Relaxed structures: InAs/Al0.625Ga0.375As0.4375Sb0.5625 on InP(001)

Each layer is strained to the substrate's lattice, and an alloy is one quasirandom cell.

A superlattice of the two layers (Al17As34Ga7In24Sb14), relaxed in r2SCAN:
96
Lattice="8.3226 0 0 0 8.3226 0 0 0 36.8297" pbc="T T T"
In 4.132 8.256 0.749
In 0.026 4.173 0.841
In 4.127 4.229 0.762
In 0.022 8.312 0.832
As 6.216 4.178 2.343
As 6.216 8.308 2.339
As 2.1 4.179 2.404
As 2.102 8.307 2.392
In 2.1 2.079 3.95
In 6.217 2.081 3.912
In 6.239 6.244 3.944
In 2.082 6.246 3.985
As 4.169 2.08 5.532
As 8.31 2.08 5.49
As 4.172 6.243 5.539
As 8.311 6.244 5.532
In 4.163 0.002 7.108
In 8.319 0.012 7.092
In 4.163 4.161 7.107
In 8.319 4.15 7.09
As 2.076 0.003 8.676
As 6.246 0.002 8.674
As 2.076 4.159 8.676
As 6.246 4.159 8.674
In 6.243 2.08 10.247
In 6.243 6.242 10.245
In 2.08 2.081 10.258
In 2.08 6.242 10.255
As 4.17 2.079 11.825
As 8.316 2.079 11.826
As 4.169 6.243 11.831
As 8.315 6.243 11.826
In 4.18 0.004 13.409
In 8.308 -0.001 13.402
In 4.181 4.156 13.404
In 8.307 4.161 13.398
As 2.079 4.153 14.941
As 2.079 0.007 14.951
As 6.249 0.006 15.013
As 6.248 4.154 15.009
In 2.067 2.084 16.522
In 2.089 6.237 16.495
In 6.258 2.081 16.608
In 6.245 6.24 16.585
As 4.121 2.086 18.133
As 0.05 6.235 18.13
As 4.124 6.235 18.128
As 0.045 2.086 18.187
Ga 4.074 -0.001 19.468
Al 0.105 4.187 19.513
Al 4.071 4.161 19.483
Al 0.119 8.297 19.483
As 2.103 8.301 20.949
Sb 6.235 8.293 20.94
As 2.103 4.184 20.962
Sb 6.233 4.186 21.001
Al 2.098 2.076 22.288
Al 2.162 6.248 22.38
Al 6.246 2.047 22.509
Al 6.127 6.272 22.599
Sb 0.076 2.043 23.984
Sb 4.104 2.06 23.989
Sb 0.046 6.271 23.985
As 4.084 6.269 23.951
Ga 4.13 4.276 25.399
Al 0.008 4.155 25.52
Ga 4.054 8.214 25.492
Ga 0.117 8.318 25.612
Sb 2.119 4.187 27.037
Sb 6.186 4.202 27.033
As 2.125 8.275 27.03
Sb 6.21 8.287 27.024
Ga 2.185 1.974 28.433
Ga 6.113 2.075 28.557
Al 2.099 6.339 28.551
Al 6.237 6.253 28.69
Sb 0.039 2.065 29.963
As 4.096 2.058 29.975
As 0.062 6.267 29.969
As 4.112 6.268 29.981
Al 4.04 4.166 31.319
Ga 4.085 0.002 31.375
Al 0.135 4.283 31.422
Al 0.113 8.209 31.464
Sb 6.213 4.206 32.828
As 2.125 4.203 32.872
As 2.125 8.287 32.885
Sb 6.219 8.281 32.895
Al 2.089 2.085 34.194
Al 2.192 6.243 34.328
Al 6.257 2.102 34.382
Al 6.089 6.223 34.516
Sb 0.064 2.086 35.87
Sb 4.118 2.088 35.857
Sb 0.027 6.238 35.852
As 4.089 6.235 35.903
